Relaxed crystal structures

AgSCN (Pnnm), relaxed in r2SCAN:
{"group": "Pnnm", "cell": {"a": 6.948, "b": 11.255, "c": 4.139}, "sites": [["Ag", "4g", 0.168, 0.1443, 0], ["C", "4g", 0.3463, 0.872, 0], ["N", "4g", 0.2495, 0.9567, 0], ["S", "4g", 0.4778, 0.7499, 0]]}

Hg(SCN)2 (C2/m), relaxed in r2SCAN:
{"group": "C2/m", "cell": {"a": 10.846, "b": 4.058, "c": 6.592, "beta": 96.04}, "sites": [["Hg", "2a", 0, 0, 0], ["S", "4i", 0.1349, 0, 0.3171], ["C", "4i", 0.2679, 0, 0.2162], ["N", "4i", 0.3641, 0, 0.1511]]}

Ca(SCN)2 (C2/m), relaxed in r2SCAN:
{"group": "C2/m", "cell": {"a": 11.37, "b": 5.812, "c": 3.939, "beta": 99.69}, "sites": [["Ca", "2a", 0, 0, 0], ["N", "4i", 0.1353, 0, 0.5517], ["C", "4i", 0.2341, 0, 0.7048], ["S", "4i", 0.3665, 0, 0.9297]]}

Ca(SCN)2 (P21/c), relaxed in r2SCAN:
{"group": "P2_1/c", "cell": {"a": 3.814, "b": 6.697, "c": 11.144, "beta": 102.85}, "sites": [["Ca", "2a", 0, 0, 0], ["N", "4e", 0.5666, 0.112, 0.1249], ["C", "4e", 0.7316, 0.1241, 0.2283], ["S", "4e", 0.9707, 0.1208, 0.3667]]}

Mg(SCN)2 (P21/c), relaxed in r2SCAN:
{"group": "P2_1/c", "cell": {"a": 3.445, "b": 6.843, "c": 10.436, "beta": 103.03}, "sites": [["Mg", "2a", 0, 0, 0], ["N", "4e", 0.5472, 0.1114, 0.1168], ["C", "4e", 0.722, 0.1422, 0.2269], ["S", "4e", 0.9837, 0.1582, 0.374]]}

Cd(SCN)2 (P21/c), relaxed in r2SCAN:
{"group": "P2_1/c", "cell": {"a": 3.692, "b": 6.758, "c": 10.744, "beta": 104.36}, "sites": [["Cd", "2a", 0, 0, 0], ["N", "4e", 0.5565, 0.1248, 0.1224], ["C", "4e", 0.7289, 0.1466, 0.2305], ["S", "4e", 0.9947, 0.1531, 0.374]]}

Cd(SCN)2 (P21/c), relaxed in r2SCAN:
{"group": "P2_1/c", "cell": {"a": 5.88, "b": 6.712, "c": 7.486, "beta": 109}, "sites": [["Cd", "2a", 0, 0, 0], ["S", "4e", 0.1377, 0.1501, 0.7075], ["C", "4e", 0.4307, 0.1477, 0.8034], ["N", "4e", 0.6397, 0.1411, 0.8713]]}

Mg(SCN)2 (P21/c), relaxed in r2SCAN:
{"group": "P2_1/c", "cell": {"a": 5.774, "b": 7.137, "c": 7.382, "beta": 119.22}, "sites": [["Mg", "2a", 0, 0, 0], ["S", "4e", 0.0863, 0.1809, 0.7189], ["C", "4e", 0.3932, 0.1254, 0.7892], ["N", "4e", 0.6116, 0.0824, 0.8406]]}
